Relaxed structures: P4/nbm BaAl2Te4(100) on P63/mmc MoSe2(0001)

2 cells of BaAl2Te4(100) on 12 of MoSe2(0001), with [001] along [11-20]; the film is strained by +0.7% and −1.5% in the plane and +0.5% along its normal. The learned potential PET-MAD placed the film on the substrate, for up to three pairs of terminations. DFT then relaxed up to 6 Å on each side of the interface, with the rest of the substrate held and the rest of the film rigid, and the same atoms of each slab alone.

The interface (20 Al, 10 Ba, 48 Mo, 96 Se and 40 Te atoms), relaxed in r2SCAN+rVV10:
214
Lattice="-6.6199 0 0 0 -17.1991 0 0 0 60.48" pbc="T T F"
Se -4.96 -16.244 7.02
Se -1.65 -16.244 7.02
Se -6.615 -13.377 7.02
Se -3.305 -13.377 7.02
Se -4.96 -10.511 7.02
Se -1.65 -10.511 7.02
Se -6.615 -7.644 7.02
Se -3.305 -7.644 7.02
Se -4.96 -4.778 7.02
Se -1.65 -4.778 7.02
Se -6.615 -1.911 7.02
Se -3.305 -1.911 7.02
Mo -6.617 -15.289 8.674
Mo -3.307 -15.289 8.674
Mo -4.962 -12.422 8.674
Mo -1.652 -12.422 8.674
Mo -6.617 -9.556 8.674
Mo -3.307 -9.556 8.674
Mo -4.962 -6.689 8.674
Mo -1.652 -6.689 8.674
Mo -6.617 -3.823 8.674
Mo -3.307 -3.823 8.674
Mo -4.962 -0.956 8.674
Mo -1.652 -0.956 8.674
Se -4.962 -16.245 10.323
Se -1.653 -16.245 10.323
Se -6.617 -13.379 10.323
Se -3.307 -13.379 10.323
Se -4.962 -10.512 10.323
Se -1.653 -10.512 10.323
Se -6.617 -7.646 10.323
Se -3.307 -7.646 10.323
Se -4.962 -4.779 10.323
Se -1.653 -4.779 10.323
Se -6.617 -1.913 10.323
Se -3.307 -1.913 10.323
Se -3.31 -15.288 13.608
Se 0 -15.288 13.608
Se -4.965 -12.422 13.608
Se -1.655 -12.422 13.608
Se -3.31 -9.555 13.608
Se 0 -9.555 13.608
Se -4.965 -6.689 13.608
Se -1.655 -6.689 13.608
Se -3.31 -3.822 13.608
Se 0 -3.822 13.608
Se -4.965 -0.956 13.608
Se -1.655 -0.956 13.608
Mo -4.965 -16.244 15.267
Mo -1.655 -16.244 15.267
Mo -3.31 -13.377 15.267
Mo 0 -13.377 15.267
Mo -4.965 -10.511 15.267
Mo -1.655 -10.511 15.267
Mo -3.31 -7.644 15.267
Mo 0 -7.644 15.267
Mo -4.965 -4.777 15.267
Mo -1.655 -4.777 15.267
Mo -3.31 -1.911 15.267
Mo 0 -1.911 15.267
Se -3.31 -15.288 16.927
Se 0 -15.288 16.927
Se -4.965 -12.422 16.927
Se -1.655 -12.422 16.927
Se -3.31 -9.555 16.927
Se 0 -9.555 16.927
Se -4.965 -6.689 16.927
Se -1.655 -6.689 16.927
Se -3.31 -3.822 16.927
Se 0 -3.822 16.927
Se -4.965 -0.956 16.927
Se -1.655 -0.956 16.927
Se -4.965 -16.244 20.171
Se -1.655 -16.244 20.171
Se -3.31 -13.377 20.171
Se 0 -13.377 20.171
Se -4.965 -10.511 20.171
Se -1.655 -10.511 20.171
Se -3.31 -7.644 20.171
Se 0 -7.644 20.171
Se -4.965 -4.777 20.171
Se -1.655 -4.777 20.171
Se -3.31 -1.911 20.171
Se 0 -1.911 20.171
Mo -3.31 -15.288 21.83
Mo 0 -15.288 21.83
Mo -4.965 -12.422 21.83
Mo -1.655 -12.422 21.83
Mo -3.31 -9.555 21.83
Mo 0 -9.555 21.83
Mo -4.965 -6.689 21.83
Mo -1.655 -6.689 21.83
Mo -3.31 -3.822 21.83
Mo 0 -3.822 21.83
Mo -4.965 -0.956 21.83
Mo -1.655 -0.956 21.83
Se -4.965 -16.244 23.49
Se -1.655 -16.244 23.49
Se -3.31 -13.377 23.49
Se 0 -13.377 23.49
Se -4.965 -10.511 23.49
Se -1.655 -10.511 23.49
Se -3.31 -7.644 23.49
Se 0 -7.644 23.49
Se -4.965 -4.777 23.49
Se -1.655 -4.777 23.49
Se -3.31 -1.911 23.49
Se 0 -1.911 23.49
Se -6.614 -15.29 26.738
Se -3.318 -15.289 26.741
Se -1.656 -12.421 26.747
Se -3.305 -3.832 26.739
Se -0.01 -3.831 26.737
Se -4.965 -0.96 26.734
Se -1.655 -0.956 26.728
Se -4.965 -12.413 26.754
Se -3.314 -9.558 26.766
Se -0.003 -9.558 26.768
Se -4.969 -6.705 26.755
Se -1.656 -6.702 26.769
Mo -4.967 -16.256 28.403
Mo -1.655 -16.244 28.385
Mo -6.619 -13.383 28.398
Mo -3.312 -13.382 28.4
Mo -4.967 -10.512 28.425
Mo -1.659 -10.518 28.419
Mo -3.314 -7.65 28.424
Mo -0.001 -7.651 28.427
Mo -4.969 -4.777 28.387
Mo -1.656 -4.782 28.41
Mo -3.306 -1.915 28.389
Mo -0.003 -1.915 28.388
Se -4.964 -0.976 30.043
Se -1.654 -0.947 30.039
Se -3.307 -15.297 30.055
Se -0.005 -15.296 30.053
Se -4.966 -12.435 30.072
Se -1.654 -12.445 30.052
Se -3.31 -9.561 30.082
Se -0.008 -9.565 30.082
Se -4.965 -6.668 30.06
Se -1.659 -6.686 30.084
Se -6.616 -3.82 30.054
Se -3.32 -3.824 30.052
Te -1.78 -11.069 33.44
Te -5.11 -8.131 33.438
Te -1.777 -2.51 33.439
Te -5.119 -16.682 33.451
Al -3.445 -9.601 34.826
Al -3.448 -1.001 34.79
Al -0.137 -1.002 34.831
Ba -3.444 -13.892 34.927
Al -0.135 -9.601 34.856
Ba -3.44 -5.313 34.924
Te -1.795 -16.747 36.266
Te -5.1 -11.063 36.291
Te -1.789 -8.141 36.293
Te -5.098 -2.462 36.261
Te -5.111 -15.351 37.702
Te -1.775 -12.457 37.706
Te -5.111 -6.752 37.703
Te -1.776 -3.858 37.703
Al -3.444 -13.905 39.144
Al -0.133 -13.904 39.142
Ba -3.445 -9.607 39.144
Al -3.444 -5.306 39.144
Al -0.133 -5.305 39.142
Ba -3.445 -1.007 39.144
Te -1.778 -15.352 40.587
Te -5.108 -12.458 40.588
Te -1.778 -6.752 40.587
Te -5.108 -3.859 40.588
Te -5.104 -16.758 41.991
Te -1.783 -11.051 41.991
Te -5.104 -8.158 41.991
Te -1.783 -2.452 41.991
Ba -3.443 -13.903 43.434
Al -3.444 -9.605 43.438
Al -0.135 -9.604 43.433
Ba -3.443 -5.303 43.434
Al -3.444 -1.006 43.438
Al -0.135 -1.004 43.433
Te -1.78 -16.758 44.88
Te -5.111 -11.051 44.88
Te -1.78 -8.159 44.88
Te -5.111 -2.451 44.88
Te -5.105 -15.35 46.282
Te -1.782 -12.458 46.283
Te -5.105 -6.751 46.282
Te -1.782 -3.859 46.283
Al -3.444 -13.905 47.728
Al -0.133 -13.904 47.725
Ba -3.445 -9.607 47.727
Al -3.444 -5.306 47.728
Al -0.133 -5.305 47.725
Ba -3.445 -1.007 47.727
Te -1.771 -15.361 49.159
Te -5.116 -12.448 49.159
Te -1.771 -6.762 49.159
Te -5.116 -3.848 49.159
Te -5.101 -16.768 50.618
Te -1.782 -11.043 50.618
Te -5.101 -8.169 50.618
Te -1.782 -2.443 50.618
Ba -3.444 -13.908 51.864
Ba -3.444 -5.308 51.864
Al -3.444 -9.604 52.111
Al -0.135 -9.602 52.094
Al -3.444 -1.005 52.111
Al -0.135 -1.002 52.094
Te -1.798 -16.704 53.484
Te -5.089 -11.1 53.485
Te -1.798 -8.105 53.484
Te -5.089 -2.5 53.485

The strained slab of P4/nbm BaAl2Te4(100) alone (20 Al, 10 Ba and 40 Te atoms), relaxed in r2SCAN+rVV10:
70
Lattice="-6.6199 0 0 0 -17.1991 0 0 0 33.6" pbc="T T F"
Te -5.099 -16.723 6.744
Te -1.787 -11.095 6.744
Te -5.099 -8.123 6.744
Te -1.787 -2.495 6.744
Al -3.443 -9.609 8.124
Al -0.133 -9.609 8.143
Al -3.443 -1.01 8.124
Al -0.133 -1.009 8.143
Ba -3.444 -13.909 8.335
Ba -3.444 -5.309 8.336
Te -1.787 -16.774 9.618
Te -5.1 -11.044 9.617
Te -1.787 -8.174 9.618
Te -5.099 -2.444 9.617
Te -5.114 -15.365 11.079
Te -1.774 -12.453 11.079
Te -5.114 -6.765 11.079
Te -1.774 -3.854 11.079
Al -3.444 -13.909 12.51
Al -0.133 -13.909 12.508
Ba -3.445 -9.611 12.51
Al -3.444 -5.31 12.51
Al -0.133 -5.309 12.508
Ba -3.445 -1.011 12.51
Te -1.778 -15.356 13.953
Te -5.108 -12.463 13.954
Te -1.778 -6.756 13.953
Te -5.108 -3.863 13.954
Te -5.105 -16.762 15.357
Te -1.783 -11.056 15.357
Te -5.105 -8.163 15.357
Te -1.783 -2.456 15.357
Ba -3.443 -13.907 16.8
Al -3.444 -9.61 16.804
Al -0.135 -9.608 16.799
Ba -3.443 -5.308 16.8
Al -3.444 -1.01 16.804
Al -0.135 -1.008 16.799
Te -1.78 -16.763 18.246
Te -5.111 -11.055 18.246
Te -1.78 -8.163 18.246
Te -5.111 -2.456 18.246
Te -5.105 -15.355 19.648
Te -1.783 -12.463 19.649
Te -5.105 -6.755 19.648
Te -1.783 -3.863 19.649
Al -3.444 -13.909 21.094
Al -0.133 -13.909 21.091
Ba -3.445 -9.611 21.093
Al -3.444 -5.31 21.094
Al -0.133 -5.309 21.091
Ba -3.445 -1.011 21.093
Te -1.771 -15.366 22.525
Te -5.116 -12.452 22.525
Te -1.771 -6.766 22.525
Te -5.116 -3.853 22.525
Te -5.101 -16.772 23.984
Te -1.783 -11.047 23.984
Te -5.101 -8.173 23.984
Te -1.783 -2.447 23.984
Ba -3.445 -13.912 25.23
Ba -3.445 -5.312 25.23
Al -3.444 -9.608 25.477
Al -0.135 -9.606 25.46
Al -3.444 -1.009 25.477
Al -0.135 -1.007 25.46
Te -1.798 -16.709 26.85
Te -5.089 -11.104 26.851
Te -1.798 -8.109 26.85
Te -5.089 -2.505 26.851
